Relaxed surfaces of YbMg2Bi2 (P-3m1)

Miller indices refer to the conventional cell with roughly a = 4.7 Å, c = 7.6 Å. A slab's termination, or an adsorbate's site, needn't be the most stable one. Unless it was free, the lattice is the bulk crystal's, which may come from another functional.

A (11-21) slab with CO added as an adsorbate (8 Bi, 1 C, 8 Mg, 1 O and 4 Yb atoms), relaxed in r2SCAN with the first 12 atoms held:
22
Lattice="8.2137 0 0 4.1068 7.9824 0 0 0 23.7067" pbc="T T F"
Bi 6.814 5.127 6.667
Bi 5.792 0.479 7.453
Mg 8.173 2.762 7.535
Yb 4.143 6.451 7.583
Mg 2.987 1.045 8.131
Mg 5.361 3.308 8.396
Bi 2.53 3.91 8.772
Yb 8.274 5.963 9.38
Mg 6.81 0.622 10.164
Bi 5.523 7.599 10.16
Mg 1.404 2.431 11.043
Bi 6.798 3.436 11.047
Yb 4.056 5.058 11.825
Bi 9.8 7.112 12.421
Mg 6.969 7.716 12.798
Mg 5.234 1.985 13.052
Mg 8.268 0.306 13.647
Bi 2.445 2.569 13.742
Yb 8.206 4.593 13.664
Bi 5.505 5.917 14.537
C 8.993 5.766 15.705
O 9.318 6.365 16.611

A (11-21) slab with H2O added as an adsorbate (8 Bi, 2 H, 8 Mg, 1 O and 4 Yb atoms), relaxed in r2SCAN with the first 12 atoms held:
23
Lattice="8.2137 0 0 4.1068 7.9824 0 0 0 23.7067" pbc="T T F"
Bi 6.814 5.127 6.667
Bi 5.792 0.479 7.453
Mg 8.173 2.762 7.535
Yb 4.143 6.451 7.583
Mg 2.987 1.045 8.131
Mg 5.361 3.308 8.396
Bi 2.53 3.91 8.772
Yb 8.274 5.963 9.38
Mg 6.81 0.622 10.164
Bi 5.523 7.599 10.16
Mg 1.404 2.431 11.043
Bi 6.798 3.436 11.047
Yb 4.07 5.027 11.851
Bi 9.849 7.087 12.448
Mg 7.074 7.713 12.771
Mg 5.271 1.944 13.096
Mg 0.169 0.287 13.289
Yb 8.177 4.547 13.639
Bi 2.441 2.551 13.722
Bi 5.562 6.077 14.584
O 6.189 2.697 14.831
H 5.799 3.627 14.919
H 6.118 2.274 15.698

A (11-21) slab (8 Bi, 8 Mg and 4 Yb atoms), relaxed in r2SCAN with the first 12 atoms held:
20
Lattice="8.2137 0 0 4.1068 7.9824 0 0 0 23.7067" pbc="T T F"
Bi 6.814 5.127 6.667
Bi 5.792 0.479 7.453
Mg 8.173 2.762 7.535
Yb 4.143 6.451 7.583
Mg 2.987 1.045 8.131
Mg 5.361 3.308 8.396
Bi 2.53 3.91 8.772
Yb 8.274 5.963 9.38
Mg 6.81 0.622 10.164
Bi 5.523 7.599 10.16
Mg 1.404 2.431 11.043
Bi 6.798 3.436 11.047
Yb 4.045 5.074 11.821
Bi 9.798 7.135 12.443
Mg 6.962 7.723 12.809
Mg 5.216 2.013 13.066
Yb 8.187 4.592 13.613
Mg 8.266 0.286 13.671
Bi 2.416 2.569 13.755
Bi 5.511 5.897 14.536
